Relaxed structures: P21/m HfSe3(001) on Pnma Ca3SiO(001)

3 cells of HfSe3(001) on 1 of Ca3SiO(001), with [1-10] along [100]; the film is strained by +2.8% and +0.7% in the plane and −0.5% along its normal. The learned potential PET-MAD placed the film on the substrate, for up to three pairs of terminations. DFT then relaxed up to 6 Å on each side of the interface, with the rest of the substrate held and the rest of the film rigid, and the same atoms of each slab alone.

The interface (42 Ca, 18 Hf, 14 O, 54 Se and 14 Si atoms), relaxed in r2SCAN+rVV10:
142
Lattice="6.6321 0 0 0 9.3745 0 0 0 64" pbc="T T F"
Ca 1.152 0.004 7.343
Ca 1.152 4.689 7.342
Ca 3.467 7.03 8.412
O 3.128 4.707 8.538
O 3.129 9.352 8.539
Ca 3.38 2.344 8.592
Si 0.096 2.345 8.713
Si 0.126 7.03 8.778
Ca 5.114 4.732 9.998
Ca 5.112 9.329 9.999
Ca 1.83 4.803 10.429
Ca 1.83 9.254 10.43
Ca 6.631 2.343 11.729
O 0.003 0.012 11.902
Si 3.334 2.347 11.883
O 0.004 4.675 11.902
Si 3.387 7.031 11.886
Ca 6.562 7.031 12.033
Ca 4.93 0.155 13.488
Ca 4.93 4.532 13.488
Ca 1.614 0.155 13.575
Ca 1.614 4.532 13.575
Ca 3.313 7.031 14.977
O 3.316 0 15.195
Si 6.616 2.344 15.192
O 3.316 4.687 15.195
Si 0.016 7.031 15.197
Ca 3.319 2.344 15.412
Ca 5.019 4.842 16.814
Ca 5.019 9.219 16.814
Ca 1.702 4.842 16.901
Ca 1.702 9.219 16.901
Ca 0.003 2.344 18.303
O 0 0 18.521
Si 3.3 2.344 18.523
O 0 4.687 18.521
Si 3.333 7.031 18.518
Ca 6.629 7.031 18.738
Ca 4.93 0.155 20.14
Ca 4.93 4.532 20.14
Ca 1.614 0.155 20.227
Ca 1.614 4.532 20.227
Ca 3.313 7.031 21.629
O 3.316 0 21.847
Si 6.616 2.344 21.844
O 3.316 4.687 21.847
Si 0.016 7.031 21.849
Ca 3.319 2.344 22.064
Ca 5.019 4.842 23.466
Ca 5.019 9.219 23.466
Ca 1.702 4.842 23.553
Ca 1.702 9.219 23.553
Ca 0.013 2.341 25.043
Si 3.272 2.345 25.075
O 6.619 4.705 25.114
Si 3.31 7.034 25.083
O 6.62 9.357 25.117
Ca 0.014 7.034 25.26
Ca 4.765 0.064 26.749
Ca 4.754 4.642 26.717
Ca 1.509 0.058 27.068
Ca 1.506 4.631 27.053
Si 6.385 2.329 28.124
Si 6.37 7.03 28.163
O 3.352 0.032 28.527
O 3.348 4.692 28.498
Ca 3.004 7.028 28.884
Ca 2.994 2.357 29.067
Ca 5.377 4.635 29.834
Ca 5.331 9.294 29.929
Se 0.916 0.502 31.8
Se 5.092 2.19 31.841
Se 2.87 8.393 31.804
Se 2.844 3.771 31.869
Se 0.823 5.212 31.891
Se 5.15 6.792 31.915
Hf 2.957 1.394 33.386
Hf 5.152 4.484 33.411
Hf 0.742 7.552 33.386
Se 0.724 2.9 34.413
Se 2.945 6.036 34.425
Se 5.162 9.166 34.397
Se 4.042 2.923 35.34
Se 6.263 6.034 35.346
Se 1.85 9.158 35.307
Hf 6.258 1.347 36.337
Hf 1.837 4.472 36.337
Hf 4.048 7.597 36.337
Se 4.158 0.405 37.942
Se 1.727 2.3 37.94
Se 6.369 3.53 37.942
Se 3.938 5.425 37.94
Se 1.947 6.654 37.942
Se 6.148 8.55 37.94
Se 6.456 1.119 41.195
Se 4.03 3.019 41.179
Se 2.035 4.244 41.195
Se 6.24 6.144 41.179
Se 4.245 7.369 41.195
Se 1.819 9.268 41.179
Hf 1.926 2.065 42.793
Hf 4.136 5.19 42.793
Hf 6.347 8.315 42.793
Se 4.14 0.503 43.762
Se 6.351 3.628 43.762
Se 1.929 6.753 43.762
Se 0.826 0.5 44.729
Se 3.036 3.625 44.729
Se 5.247 6.75 44.729
Hf 5.246 2.063 45.701
Hf 0.825 5.188 45.701
Hf 3.035 8.312 45.701
Se 3.146 1.12 47.306
Se 0.715 3.015 47.304
Se 5.356 4.245 47.306
Se 2.925 6.14 47.304
Se 0.935 7.37 47.306
Se 5.136 9.265 47.304
Se 0.807 0.609 50.544
Se 3.018 3.734 50.544
Se 5.228 6.859 50.544
Se 5.444 1.835 50.559
Se 1.023 4.959 50.559
Se 3.233 8.084 50.559
Hf 0.914 2.781 52.157
Hf 3.124 5.906 52.157
Hf 5.335 9.03 52.157
Se 3.126 1.22 53.131
Se 5.337 4.344 53.131
Se 0.916 7.469 53.131
Se 6.444 1.217 54.092
Se 2.022 4.341 54.092
Se 4.233 7.466 54.092
Hf 4.228 2.783 55.077
Hf 6.438 5.908 55.077
Hf 2.017 9.033 55.077
Se 4.077 0.543 56.667
Se 2.165 1.912 56.658
Se 6.288 3.667 56.667
Se 4.376 5.037 56.658
Se 1.866 6.792 56.667
Se 6.587 8.162 56.658

The strained slab of P21/m HfSe3(001) alone (18 Hf and 54 Se atoms), relaxed in r2SCAN+rVV10:
72
Lattice="6.6321 0 0 0 9.3745 0 0 0 38.4" pbc="T T F"
Se 0.863 0.478 6.789
Se 4.989 2.232 6.786
Se 3.074 3.603 6.789
Se 0.568 5.356 6.786
Se 5.285 6.728 6.789
Se 2.779 8.481 6.786
Hf 2.927 1.354 8.376
Hf 5.137 4.479 8.376
Hf 0.716 7.604 8.376
Se 0.716 2.916 9.354
Se 2.927 6.041 9.354
Se 5.138 9.166 9.354
Se 4.033 2.916 10.316
Se 6.244 6.041 10.316
Se 1.823 9.165 10.316
Hf 6.244 1.351 11.29
Hf 1.822 4.476 11.29
Hf 4.033 7.601 11.29
Se 4.143 0.409 12.895
Se 1.712 2.304 12.893
Se 6.354 3.534 12.895
Se 3.923 5.429 12.893
Se 1.932 6.659 12.895
Se 6.133 8.554 12.893
Se 6.441 1.123 16.148
Se 4.015 3.023 16.133
Se 2.02 4.248 16.148
Se 6.226 6.148 16.133
Se 4.231 7.373 16.148
Se 1.804 9.273 16.133
Hf 1.911 2.07 17.746
Hf 4.122 5.195 17.746
Hf 6.332 8.319 17.746
Se 4.125 0.507 18.715
Se 6.336 3.632 18.715
Se 1.915 6.757 18.715
Se 0.811 0.505 19.682
Se 3.022 3.63 19.682
Se 5.232 6.754 19.682
Hf 5.231 2.067 20.654
Hf 0.81 5.192 20.654
Hf 3.021 8.317 20.654
Se 3.131 1.125 22.259
Se 0.7 3.02 22.257
Se 5.341 4.249 22.259
Se 2.91 6.144 22.257
Se 0.92 7.374 22.259
Se 5.121 9.269 22.257
Se 0.792 0.614 25.497
Se 5.429 1.839 25.512
Se 3.003 3.739 25.497
Se 1.008 4.964 25.512
Se 5.213 6.863 25.497
Se 3.219 8.088 25.512
Hf 0.899 2.785 27.11
Hf 3.11 5.91 27.11
Hf 5.32 9.035 27.11
Se 3.111 1.224 28.084
Se 5.322 4.349 28.084
Se 0.901 7.473 28.084
Se 6.429 1.221 29.045
Se 2.007 4.346 29.045
Se 4.218 7.471 29.045
Hf 4.213 2.787 30.03
Hf 6.424 5.912 30.03
Hf 2.002 9.037 30.03
Se 4.062 0.547 31.62
Se 2.15 1.917 31.611
Se 6.273 3.672 31.62
Se 4.361 5.041 31.611
Se 1.852 6.797 31.62
Se 6.572 8.166 31.611

The interface (42 Ca, 18 Hf, 14 O, 54 Se and 14 Si atoms), relaxed in r2SCAN+rVV10:
142
Lattice="6.6321 0 0 0 9.3745 0 0 0 64" pbc="T T F"
Ca 5.509 0.002 7.323
Ca 5.507 4.69 7.322
Ca 3.151 7.032 8.37
O 3.513 4.712 8.513
O 3.512 9.352 8.514
Ca 3.257 2.344 8.562
Si 6.549 2.344 8.706
Si 6.537 7.031 8.764
Ca 1.56 4.731 10.036
Ca 1.562 9.33 10.038
Ca 4.836 4.816 10.378
Ca 4.836 9.242 10.378
Ca 0.013 2.344 11.72
O 6.618 0.011 11.9
Si 3.271 2.345 11.873
O 6.618 4.675 11.9
Si 3.259 7.034 11.883
Ca 0.081 7.031 12.031
Ca 4.93 0.155 13.484
Ca 4.93 4.532 13.484
Ca 1.614 0.155 13.572
Ca 1.614 4.532 13.572
Ca 3.313 7.031 14.973
O 3.316 0 15.191
Si 6.616 2.344 15.188
O 3.316 4.687 15.191
Si 0.016 7.031 15.194
Ca 3.319 2.344 15.408
Ca 5.019 4.842 16.81
Ca 5.019 9.219 16.81
Ca 1.702 4.842 16.898
Ca 1.702 9.219 16.898
Ca 0.003 2.344 18.299
O 0 0 18.517
Si 3.3 2.344 18.52
O 0 4.687 18.517
Si 3.333 7.031 18.514
Ca 6.629 7.031 18.734
Ca 4.93 0.155 20.136
Ca 4.93 4.532 20.136
Ca 1.614 0.155 20.224
Ca 1.614 4.532 20.224
Ca 3.313 7.031 21.625
O 3.316 0 21.843
Si 6.616 2.344 21.84
O 3.316 4.687 21.843
Si 0.016 7.031 21.846
Ca 3.319 2.344 22.06
Ca 1.702 4.842 23.55
Ca 5.019 4.842 23.462
Ca 1.702 9.219 23.55
Ca 5.019 9.219 23.462
Si 3.357 2.337 25.101
Ca 6.621 2.338 25.058
O 0.032 4.708 25.115
Si 3.369 7.028 25.057
O 0.031 9.35 25.116
Ca 6.609 7.031 25.248
Ca 1.87 4.677 26.747
Ca 1.857 9.356 26.781
Ca 5.109 0.009 27.043
Ca 5.114 4.671 27.027
Si 0.283 2.343 28.102
Si 0.205 7.048 28.188
O 3.286 4.666 28.508
O 3.281 9.358 28.538
Ca 3.632 2.346 28.942
Ca 3.672 7.011 29.049
Ca 1.253 4.745 29.847
Ca 1.305 0.07 29.942
Se 3.806 0.956 31.826
Se 5.764 8.853 31.831
Se 1.531 2.565 31.909
Se 5.845 4.144 31.907
Se 3.831 5.589 31.877
Se 1.586 7.168 31.855
Hf 5.934 1.8 33.399
Hf 1.53 4.874 33.421
Hf 3.721 7.958 33.404
Se 1.518 0.188 34.413
Se 3.735 3.317 34.44
Se 5.957 6.453 34.428
Se 4.83 0.196 35.325
Se 0.418 3.32 35.356
Se 2.638 6.428 35.355
Hf 2.632 1.754 36.352
Hf 4.842 4.879 36.352
Hf 0.421 8.004 36.352
Se 0.531 0.811 37.957
Se 4.732 2.707 37.955
Se 2.742 3.936 37.957
Se 0.311 5.831 37.955
Se 4.953 7.061 37.957
Se 2.522 8.956 37.955
Se 4.824 0.301 41.194
Se 2.829 1.526 41.21
Se 0.403 3.425 41.194
Se 5.04 4.651 41.21
Se 2.614 6.55 41.194
Se 0.619 7.775 41.21
Hf 4.931 2.472 42.808
Hf 0.51 5.597 42.808
Hf 2.72 8.722 42.808
Se 0.513 0.909 43.777
Se 2.724 4.034 43.777
Se 4.935 7.159 43.777
Se 3.831 0.907 44.744
Se 6.042 4.032 44.744
Se 1.62 7.157 44.744
Hf 1.619 2.469 45.716
Hf 3.83 5.594 45.716
Hf 6.041 8.719 45.716
Se 1.509 0.297 47.319
Se 6.151 1.527 47.321
Se 3.72 3.422 47.319
Se 1.73 4.652 47.321
Se 5.931 6.547 47.319
Se 3.94 7.777 47.321
Se 3.812 1.016 50.558
Se 1.817 2.241 50.574
Se 6.023 4.141 50.558
Se 4.028 5.366 50.574
Se 1.601 7.266 50.558
Se 6.239 8.491 50.574
Hf 1.708 0.063 52.172
Hf 3.919 3.187 52.172
Hf 6.13 6.312 52.172
Se 6.132 1.626 53.146
Se 1.71 4.751 53.146
Se 3.921 7.876 53.146
Se 2.817 1.623 54.106
Se 5.028 4.748 54.106
Se 0.606 7.873 54.106
Hf 5.022 0.065 55.092
Hf 0.601 3.19 55.092
Hf 2.812 6.314 55.092
Se 0.45 0.949 56.682
Se 5.171 2.319 56.672
Se 2.661 4.074 56.682
Se 0.749 5.444 56.672
Se 4.872 7.199 56.682
Se 2.96 8.569 56.672

The interface (42 Ca, 18 Hf, 14 O, 54 Se and 14 Si atoms), relaxed in r2SCAN+rVV10:
142
Lattice="6.6321 0 0 0 9.3745 0 0 0 64" pbc="T T F"
Ca 5.651 0.018 7.332
Ca 1.009 4.676 7.345
Ca 3.315 7.035 8.409
O 3.01 4.701 8.51
O 3.633 9.357 8.5
Ca 3.313 2.338 8.567
Si 0.01 2.345 8.731
Si 0.014 7.04 8.771
Ca 5.03 4.746 10.028
Ca 1.641 9.314 10.082
Ca 1.762 4.786 10.413
Ca 4.912 9.264 10.372
Ca 0.006 2.345 11.737
O 0.01 0.011 11.916
Si 3.304 2.343 11.878
O 6.614 4.675 11.913
Si 3.326 7.037 11.883
Ca 0.006 7.029 12.051
Ca 4.93 0.155 13.495
Ca 4.93 4.532 13.495
Ca 1.614 0.155 13.583
Ca 1.614 4.532 13.583
Ca 3.313 7.031 14.984
O 3.316 0 15.202
Si 6.616 2.344 15.199
O 3.316 4.687 15.202
Si 0.016 7.031 15.205
Ca 3.319 2.344 15.419
Ca 5.019 4.842 16.821
Ca 5.019 9.219 16.821
Ca 1.702 4.842 16.909
Ca 1.702 9.219 16.909
Ca 0.003 2.344 18.31
O 0 0 18.528
Si 3.3 2.344 18.531
O 0 4.687 18.528
Si 3.333 7.031 18.525
Ca 6.629 7.031 18.745
Ca 4.93 0.155 20.147
Ca 4.93 4.532 20.147
Ca 1.614 0.155 20.235
Ca 1.614 4.532 20.235
Ca 3.313 7.031 21.636
O 3.316 0 21.854
Si 6.616 2.344 21.851
O 3.316 4.687 21.854
Si 0.016 7.031 21.857
Ca 3.319 2.344 22.072
Ca 5.019 4.842 23.473
Ca 5.019 9.219 23.473
Ca 1.702 4.842 23.561
Ca 1.702 9.219 23.561
Ca 0.01 2.339 25.066
Si 3.283 2.337 25.109
O 6.62 4.709 25.124
Si 3.307 7.028 25.059
O 6.621 9.352 25.126
Ca 0.019 7.032 25.255
Ca 4.748 4.681 26.724
Ca 4.761 9.357 26.757
Ca 1.502 0.015 27.08
Ca 1.497 4.671 27.067
Si 6.329 2.347 28.106
Si 6.413 7.051 28.19
O 3.344 4.669 28.506
O 3.349 9.359 28.535
Ca 3.023 2.347 28.929
Ca 2.976 7.017 29.039
Ca 5.372 4.751 29.844
Ca 5.329 0.072 29.939
Se 2.857 0.971 31.819
Se 0.898 8.869 31.817
Se 5.133 2.578 31.909
Se 0.812 4.157 31.892
Se 2.831 5.603 31.869
Se 5.078 7.181 31.857
Hf 0.728 1.816 33.392
Hf 5.133 4.888 33.417
Hf 2.94 7.972 33.397
Se 5.145 0.203 34.407
Se 2.928 3.333 34.432
Se 0.707 6.468 34.421
Se 1.833 0.211 35.317
Se 4.024 6.444 35.348
Se 6.246 3.335 35.35
Hf 4.031 1.772 36.345
Hf 1.821 4.897 36.345
Hf 6.242 8.021 36.345
Se 6.132 0.819 37.948
Se 1.931 2.714 37.95
Se 3.921 3.944 37.948
Se 6.352 5.839 37.95
Se 1.71 7.069 37.948
Se 4.141 8.964 37.95
Se 1.803 0.1 41.187
Se 4.229 2 41.203
Se 6.224 3.225 41.187
Se 2.018 5.125 41.203
Se 4.013 6.35 41.187
Se 6.44 8.25 41.203
Hf 6.331 1.054 42.801
Hf 4.12 4.178 42.801
Hf 1.909 7.303 42.801
Se 1.913 2.616 43.77
Se 6.335 5.741 43.77
Se 4.124 8.866 43.77
Se 5.231 2.619 44.737
Se 3.02 5.743 44.737
Se 0.809 8.868 44.737
Hf 3.019 1.056 45.709
Hf 0.808 4.181 45.709
Hf 5.23 7.306 45.709
Se 5.12 0.104 47.312
Se 0.919 1.999 47.314
Se 2.909 3.228 47.312
Se 5.34 5.124 47.314
Se 0.698 6.353 47.312
Se 3.129 8.248 47.314
Se 3.217 1.285 50.567
Se 5.212 2.51 50.551
Se 1.006 4.409 50.567
Se 3.001 5.635 50.551
Se 5.428 7.534 50.567
Se 0.79 8.759 50.551
Hf 5.319 0.338 52.165
Hf 3.108 3.463 52.165
Hf 0.897 6.588 52.165
Se 0.899 1.9 53.139
Se 5.321 5.024 53.139
Se 3.11 8.149 53.139
Se 4.217 1.903 54.1
Se 2.006 5.027 54.1
Se 6.427 8.152 54.1
Hf 2.001 0.336 55.085
Hf 6.422 3.461 55.085
Hf 4.211 6.586 55.085
Se 6.57 1.207 56.666
Se 1.85 2.576 56.675
Se 4.36 4.332 56.666
Se 6.271 5.701 56.675
Se 2.149 7.457 56.666
Se 4.061 8.826 56.675
